Relaxed surfaces of CdSn5Al12O24 (Pm)

Miller indices refer to the conventional cell with roughly a = 9.0 Å, b = 8.3 Å, c = 9.3 Å, beta = 123.4°. A slab's termination, or an adsorbate's site, needn't be the most stable one. Unless it was free, the lattice is the bulk crystal's, which may come from another functional.

A (010) slab (24 Al, 2 Cd, 48 O and 10 Sn atoms), relaxed in r2SCAN with the first 36 atoms held:
84
Lattice="8.711 0 0 4.1143 8.067 0 0 0 29.552" pbc="T T F"
O 3.664 0.234 12.947
O 7.956 2.864 12.936
Al 4.869 6.635 12.938
Al 5.049 1.3 12.96
Al 9.305 3.979 12.97
O 3.457 5.577 12.96
O 0.461 0.291 13.141
O 4.695 2.969 13.29
O 8.937 5.644 13.28
Al 7.977 1.354 13.832
Al 3.498 4.074 13.869
Al 7.768 6.792 13.856
O 6.351 0.665 13.993
O 1.887 3.343 14.007
O 6.147 6.088 14.042
O 8.553 1.646 15.51
Sn 1.956 1.746 15.51
O 4.074 4.459 15.51
Sn 6.193 4.476 15.51
Sn 10.467 7.149 15.51
O 8.359 7.157 15.51
O 6.351 0.665 17.027
O 1.887 3.343 17.014
O 6.147 6.088 16.979
Al 7.977 1.354 17.188
Al 3.498 4.074 17.152
Al 7.768 6.792 17.164
O 4.695 2.969 17.73
O 8.937 5.644 17.741
O 0.461 0.291 17.88
O 3.664 0.234 18.074
Al 5.049 1.3 18.061
O 7.956 2.864 18.085
Al 9.305 3.979 18.051
O 3.457 5.577 18.061
Al 4.869 6.635 18.083
Sn 10.343 7.492 6.945
Sn 1.864 1.901 7.105
O 3.994 4.713 7.178
O 8.426 7.217 7.211
O 8.658 1.621 7.308
Sn 5.948 4.358 7.35
O 6.386 0.674 8.685
O 1.876 3.356 8.694
Al 3.458 4.161 8.735
O 6.165 6.078 8.667
Al 7.807 6.81 8.795
Al 8.039 1.335 8.914
O 4.78 3.024 9.105
O 8.918 5.651 9.492
O 0.444 0.253 9.699
O 3.634 0.315 9.664
Al 5.043 1.361 9.652
O 7.946 2.86 9.809
Al 9.288 3.983 9.755
O 3.455 5.562 9.804
Al 4.891 6.6 9.805
Cd 2.112 0.636 11.339
O 5.684 1.562 11.3
Sn 10.64 6.224 11.334
Sn 6.443 3.566 11.403
O 10.056 4.108 11.36
O 5.63 6.552 11.379
Cd 1.627 1.043 19.603
Sn 5.944 3.756 19.63
Sn 10.194 6.462 19.65
O 5.779 1.528 19.714
O 10.044 4.049 19.726
O 5.591 6.711 19.732
O 8.515 0.38 20.912
O 4.075 3.073 20.924
O 8.371 5.756 20.895
O 3.196 0.389 20.957
O 3.037 5.745 21.046
O 7.476 3.045 21.095
Al 6.942 6.743 21.1
Al 7.124 1.341 21.181
Al 4.548 1.408 21.208
Al 2.689 4.048 21.201
Al 4.416 6.79 21.222
Al 8.826 4.092 21.26
O 5.833 0.9 22.204
O 5.721 6.37 22.241
O 10.13 3.663 22.266

A (10-2) slab (36 Al, 3 Cd, 72 O and 15 Sn atoms), relaxed in r2SCAN with the first 42 atoms held:
126
Lattice="8.3203 0 0 0 15.1514 0 0 0 27.2652" pbc="T T F"
Al 1.62 5.56 11.828
Al 6.701 5.56 11.828
Al 1.61 10.589 11.829
Al 6.71 10.589 11.829
Al 1.587 0.527 11.856
Al 6.733 0.527 11.856
O 1.61 2.286 12
O 6.711 2.286 12
O 0 9.871 12.048
O 1.596 12.329 11.995
O 6.724 12.329 11.995
O 0 4.855 12.105
O 1.585 7.296 12.054
O 6.735 7.296 12.054
O 0 15.102 12.267
O 2.692 14.889 13
O 5.629 14.889 13
O 2.657 4.805 13.055
O 5.663 4.805 13.055
O 2.643 9.826 13.061
O 5.677 9.826 13.061
O 4.16 2.359 13.275
Al 2.519 3.051 13.294
Al 5.802 3.051 13.294
Al 2.482 8.082 13.343
Al 5.838 8.082 13.343
O 4.16 12.447 13.272
Al 2.506 13.142 13.266
Al 5.814 13.142 13.266
O 4.16 7.439 13.403
Sn 4.16 0.556 14.389
Sn 4.16 5.596 14.444
Sn 4.16 10.667 14.402
O 1.94 2.627 14.867
O 6.38 2.627 14.867
O 1.791 7.637 14.879
O 6.53 7.637 14.879
O 1.929 12.763 14.861
O 6.391 12.763 14.861
Sn 0 0.871 15.286
Sn 0 11.002 15.292
Cd 0 6.062 15.437
O 0 2.352 7.048
O 0 7.529 6.953
O 1.723 4.739 7.328
O 6.597 4.739 7.328
O 1.714 9.88 7.387
O 6.606 9.88 7.387
O 1.834 14.789 7.389
O 6.487 14.789 7.389
Al 1.44 3.106 7.483
Al 6.88 3.106 7.483
Al 1.443 8.225 7.464
Al 6.877 8.225 7.464
Al 1.519 13.28 8.005
Al 6.801 13.28 8.005
O 2.614 2.256 8.44
O 5.706 2.256 8.44
O 2.597 7.298 8.376
O 5.724 7.298 8.376
O 0 12.736 8.547
Al 2.493 5.544 8.62
Al 5.827 5.544 8.62
Al 2.52 0.521 8.702
Al 5.8 0.521 8.702
O 4.16 4.943 8.715
O 4.16 9.84 8.743
Al 2.549 10.537 8.728
Al 5.771 10.537 8.728
O 2.744 12.296 8.67
O 5.577 12.296 8.67
O 4.16 15.074 8.95
Sn 4.16 3.181 9.831
Sn 4.16 8.07 9.815
Sn 4.16 13.278 10.083
O 1.924 5.043 10.203
O 6.396 5.043 10.203
O 1.938 9.96 10.249
O 6.382 9.96 10.249
O 1.791 15.088 10.197
O 6.529 15.088 10.197
Sn 0 3.203 10.731
Sn 0 8.254 10.706
Cd 0 13.384 10.832
Al 1.615 3.231 16.469
Al 6.705 3.231 16.469
O 1.672 4.984 16.471
O 6.648 4.984 16.471
Al 1.623 8.343 16.484
Al 6.697 8.343 16.484
O 1.733 10.096 16.473
O 6.587 10.096 16.473
Al 1.625 13.312 16.491
Al 6.696 13.312 16.491
O 1.559 15.073 16.642
O 6.761 15.073 16.642
O 0 2.524 16.707
O 0 12.603 16.706
O 0 7.887 16.996
O 2.709 7.51 17.604
O 5.612 7.51 17.604
O 2.669 2.452 17.668
O 5.651 2.452 17.668
O 2.644 12.55 17.72
O 5.676 12.55 17.72
O 4.16 0.006 17.873
Al 2.525 0.695 17.917
Al 5.795 0.695 17.917
Al 2.472 5.761 17.865
Al 5.848 5.761 17.865
Al 2.473 10.798 17.935
Al 5.847 10.798 17.935
O 4.16 5.108 18.01
O 4.16 10.18 18.095
Sn 4.16 3.276 19.068
Sn 4.16 8.299 19.058
Sn 4.16 13.442 19.126
O 1.581 10.081 19.227
O 6.74 10.081 19.227
O 1.592 5.319 19.265
O 6.729 5.319 19.265
O 1.97 0.138 19.456
O 6.351 0.138 19.456
Cd 0 0.063 19.565
Sn 0 8.915 19.576
Sn 0 5.54 20.466
